Relaxed structures: P63mc CdS(10-10) on R-3m KNdTe2(0001)

4 cells of CdS(10-10) on 6 of KNdTe2(0001), with [1-21-3] along [1-100]; the film is strained by +2.0% and −4.1% in the plane and +1.5% along its normal. The learned potential PET-MAD placed the film on the substrate, for up to three pairs of terminations. DFT then relaxed up to 6 Å on each side of the interface, with the rest of the substrate held and the rest of the film rigid, and the same atoms of each slab alone.

The interface (48 Cd, 18 K, 18 Nd, 48 S and 36 Te atoms), relaxed in r2SCAN+rVV10:
168
Lattice="-6.8934 -3.9799 0 6.8934 -11.9398 0 0 0 60.48" pbc="T T F"
K 2.275 -11.956 7.314
K -0.023 -7.976 7.314
K -2.321 -3.996 7.314
Te 2.321 -9.275 9.241
Te 0.023 -5.295 9.241
Te -2.275 -1.315 9.241
Te -0.024 -13.282 9.265
Te -2.321 -9.302 9.265
Te -4.619 -5.322 9.265
Nd -0.019 -10.626 11.078
Nd 4.612 -10.608 11.073
Nd -2.317 -6.646 11.078
Nd 2.315 -6.628 11.073
Nd -4.615 -2.666 11.078
Nd 0.017 -2.648 11.073
Te 2.298 -11.94 12.889
Te 0 -7.96 12.889
Te 4.596 -7.96 12.889
Te -2.298 -3.98 12.889
Te 2.298 -3.98 12.889
Te 0 0 12.889
K 0 -13.266 15.174
K -2.298 -9.287 15.174
K 2.298 -9.287 15.174
K -4.596 -5.307 15.174
K 0 -5.307 15.174
K -2.298 -1.327 15.174
Te 0 -10.613 17.46
Te 4.596 -10.613 17.46
Te -2.298 -6.633 17.46
Te 2.298 -6.633 17.46
Te -4.596 -2.653 17.46
Te 0 -2.653 17.46
Nd 2.298 -11.94 19.232
Nd 0 -7.96 19.232
Nd 4.596 -7.96 19.232
Nd -2.298 -3.98 19.232
Nd 2.298 -3.98 19.232
Nd 0 0 19.232
Te 0 -13.266 21.004
Te -2.298 -9.287 21.004
Te 2.298 -9.287 21.004
Te -4.596 -5.307 21.004
Te 0 -5.307 21.004
Te -2.298 -1.327 21.004
K 0 -10.613 23.29
K 4.596 -10.613 23.29
K -2.298 -6.633 23.29
K 2.298 -6.633 23.29
K -4.596 -2.653 23.29
K 0 -2.653 23.29
Te 2.298 -11.94 25.576
Te 0 -7.96 25.576
Te 4.596 -7.96 25.576
Te -2.298 -3.98 25.576
Te 2.298 -3.98 25.576
Te 0 0 25.576
Nd 0.012 -13.272 27.341
Nd -2.302 -9.311 27.333
Nd 2.319 -9.276 27.368
Nd -4.633 -5.297 27.368
Nd 0.017 -5.288 27.369
Nd -2.281 -1.323 27.384
Te -2.343 -6.673 29.038
Te -0.004 -10.661 29.143
Te 4.654 -10.574 29.065
Te 2.277 -14.545 29.167
Te 2.35 -6.6 29.162
Te 0.01 -2.656 29.179
K -0.039 -7.96 31.016
K -2.404 -4.155 31.097
K 2.501 -11.679 31.215
S 5.45 -10.481 33.247
S 2.039 -8.552 33.335
S -4.807 -4.472 33.319
S -1.306 -6.366 33.406
Cd 3.215 -6.471 33.737
Cd -0.332 -12.445 33.958
Cd -0.102 -4.381 34.096
Cd -3.746 -2.505 34.211
Cd -0.039 -0.098 34.597
S 2.063 -12.279 34.737
S -1.352 -10.298 34.696
Cd 3.475 -10.084 34.73
Cd 0.004 -8.085 34.728
Cd -3.458 -6.077 34.673
S 2.261 -4.38 34.762
S -1.324 -2.331 34.776
S 0.454 -15.258 37.033
Cd -1.717 -11.017 37.135
S 3.92 -9.255 37.086
S 0.467 -7.274 37.088
S -2.985 -5.292 37.073
Cd 1.702 -13.053 37.189
Cd 1.738 -5.075 37.172
Cd -1.723 -3.095 37.196
S 3.916 -13.218 38.397
S 0.469 -11.228 38.397
Cd 5.201 -11.018 38.37
S -2.977 -9.238 38.397
Cd 1.754 -9.028 38.37
Cd -1.693 -7.038 38.37
Cd -5.139 -5.048 38.37
S 0.47 -3.268 38.397
S 5.643 -10.236 40.739
S 2.196 -8.246 40.739
S -1.251 -6.256 40.739
S -4.697 -4.266 40.739
Cd 0.026 -12.011 40.766
Cd 3.473 -6.041 40.766
Cd 0.026 -4.051 40.766
Cd -3.42 -2.061 40.766
S 2.193 -12.223 42.043
S -1.254 -10.233 42.043
Cd 3.477 -10.023 42.016
Cd 0.03 -8.033 42.016
Cd -3.416 -6.043 42.016
S 2.193 -4.263 42.043
S -1.254 -2.273 42.043
Cd 0.031 -0.073 42.016
S 0.473 -15.211 44.385
Cd 1.75 -13.006 44.412
Cd -1.697 -11.016 44.412
S 3.92 -9.241 44.385
S 0.473 -7.251 44.385
S -2.974 -5.261 44.385
Cd 1.75 -5.046 44.412
Cd -1.697 -3.056 44.412
S 3.916 -13.218 45.689
S 0.469 -11.228 45.689
Cd 5.201 -11.018 45.662
S -2.977 -9.238 45.689
Cd 1.754 -9.028 45.662
Cd -1.693 -7.038 45.662
Cd -5.139 -5.048 45.662
S 0.47 -3.268 45.689
S 5.643 -10.236 48.031
S 2.196 -8.246 48.031
S -1.251 -6.256 48.031
S -4.697 -4.266 48.031
Cd 0.026 -12.011 48.058
Cd 3.473 -6.041 48.058
Cd 0.026 -4.051 48.058
Cd -3.42 -2.061 48.058
Cd 3.438 -10.078 49.231
Cd -0.009 -8.088 49.231
Cd -3.456 -6.098 49.231
Cd -0.009 -0.128 49.231
S 2.172 -12.271 49.375
S -1.275 -10.282 49.375
S 2.172 -4.312 49.375
S -1.275 -2.322 49.375
S 0.428 -15.286 51.627
S 3.875 -9.316 51.627
S 0.428 -7.326 51.627
S -3.018 -5.336 51.627
Cd 1.715 -13.045 51.812
Cd -1.732 -11.056 51.812
Cd 1.715 -5.086 51.812
Cd -1.732 -3.096 51.812
Cd 4.936 -11.462 52.325
Cd 1.489 -9.472 52.325
Cd -1.957 -7.482 52.325
Cd -5.404 -5.492 52.325
S 3.801 -13.414 53.131
S 0.354 -11.424 53.131
S -3.093 -9.434 53.131
S 0.354 -3.464 53.131

The strained slab of P63mc CdS(10-10) alone (48 Cd and 48 S atoms), relaxed in r2SCAN+rVV10:
96
Lattice="-6.8934 -3.9799 0 6.8934 -11.9398 0 0 0 33.6" pbc="T T F"
S 5.574 -10.38 6.884
S 2.129 -8.39 6.884
S -1.318 -6.399 6.884
S -4.765 -4.409 6.883
Cd -0.189 -12.404 7.686
Cd 3.258 -6.433 7.686
Cd -0.188 -4.444 7.685
Cd -3.636 -2.452 7.685
Cd 3.488 -10.014 8.203
Cd 0.041 -8.024 8.201
Cd -3.406 -6.033 8.202
Cd -6.853 -4.046 8.201
S 2.193 -12.255 8.384
S -1.252 -10.265 8.384
S 2.194 -4.295 8.385
S -1.253 -2.306 8.384
S 0.496 -15.221 10.643
S 3.943 -9.25 10.644
S 0.496 -7.26 10.643
S -2.951 -5.27 10.643
Cd 1.754 -13.021 10.78
Cd -1.692 -11.031 10.78
Cd 1.754 -5.062 10.781
Cd -1.692 -3.071 10.78
S 3.959 -13.182 11.983
S 0.512 -11.192 11.983
Cd 5.243 -10.982 11.955
S -2.934 -9.202 11.983
Cd 1.797 -8.992 11.955
Cd -1.65 -7.002 11.955
Cd -5.097 -5.012 11.955
S 0.512 -3.232 11.983
S 5.686 -10.2 14.325
S 2.239 -8.21 14.325
S -1.208 -6.22 14.325
S -4.654 -4.23 14.325
Cd 0.069 -11.974 14.352
Cd -3.378 -9.984 14.352
Cd 0.069 -4.014 14.352
Cd -3.378 -2.024 14.352
S 2.236 -12.187 15.629
S -1.211 -10.197 15.629
Cd 3.52 -9.987 15.601
Cd 0.073 -7.997 15.601
Cd -3.373 -6.007 15.601
S 2.236 -4.227 15.629
Cd -6.82 -4.017 15.601
S -1.211 -2.237 15.629
S 0.516 -15.175 17.971
Cd 1.793 -12.969 17.998
Cd -1.654 -10.979 17.998
S 3.962 -9.205 17.971
S 0.516 -7.215 17.971
S -2.931 -5.225 17.971
Cd 1.792 -5.009 17.998
Cd -1.654 -3.019 17.998
Cd 5.243 -10.982 19.247
Cd 1.797 -8.992 19.247
Cd -1.65 -7.002 19.247
Cd -5.097 -5.012 19.247
S 3.959 -13.182 19.275
S 0.512 -11.192 19.275
S -2.934 -9.202 19.275
S 0.512 -3.232 19.275
Cd 0.069 -11.974 21.644
S 5.686 -10.2 21.617
Cd -3.378 -9.984 21.644
S 2.239 -8.21 21.617
S -1.208 -6.22 21.617
S -4.654 -4.23 21.617
Cd 0.069 -4.014 21.644
Cd -3.378 -2.024 21.644
Cd 3.48 -10.041 22.816
Cd 0.034 -8.051 22.816
Cd -3.413 -6.061 22.816
Cd 0.034 -0.091 22.816
S 2.215 -12.235 22.961
S -1.232 -10.245 22.961
S 2.215 -4.275 22.961
S -1.232 -2.285 22.961
S 0.471 -15.249 25.213
S 3.918 -9.28 25.213
S 0.471 -7.29 25.213
S -2.976 -5.3 25.213
Cd 1.758 -13.009 25.398
Cd -1.689 -11.019 25.398
Cd 1.758 -5.049 25.398
Cd -1.689 -3.059 25.398
Cd 4.979 -11.425 25.91
Cd 1.532 -9.435 25.91
Cd -1.915 -7.445 25.91
Cd -5.361 -5.455 25.91
S 3.844 -13.378 26.717
S 0.397 -11.388 26.717
S -3.05 -9.398 26.717
S 0.397 -3.428 26.717
